Relaxed crystal structures

LaRuGe (P4/nmm), relaxed in PBEsol:
{"group": "P4/nmm", "origin": 2, "cell": {"a": 4.289, "c": 6.981}, "sites": [["La", "2c", 0.25, 0.25, 0.6885], ["Ru", "2a", 0.75, 0.25, 0], ["Ge", "2c", 0.25, 0.25, 0.1846]]}

SmRuGe (P4/nmm), relaxed in PBEsol:
{"group": "P4/nmm", "origin": 2, "cell": {"a": 4.238, "c": 6.691}, "sites": [["Sm", "2c", 0.25, 0.25, 0.6858], ["Ru", "2a", 0.75, 0.25, 0], ["Ge", "2c", 0.25, 0.25, 0.1988]]}

Ru2GaGe (P21), relaxed in r2SCAN:
{"group": "P2_1", "cell": {"a": 4.831, "b": 4.831, "c": 4.83, "beta": 90.84}, "sites": [["Ru", "2a", 0.1326, 0.135, 0.883], ["Ru", "2a", 0.362, 0.8638, 0.3888], ["Ge", "2a", 0.8371, 0.8401, 0.5945], ["Ga", "2a", 0.6516, 0.1558, 0.0898]]}

Ru2GaGe (P4/mmm), relaxed in r2SCAN:
{"group": "P4/mmm", "cell": {"a": 2.999, "c": 6.014}, "sites": [["Ga", "1a", 0, 0, 0], ["Ge", "1b", 0, 0, 0.5], ["Ru", "2h", 0.5, 0.5, 0.2562]]}
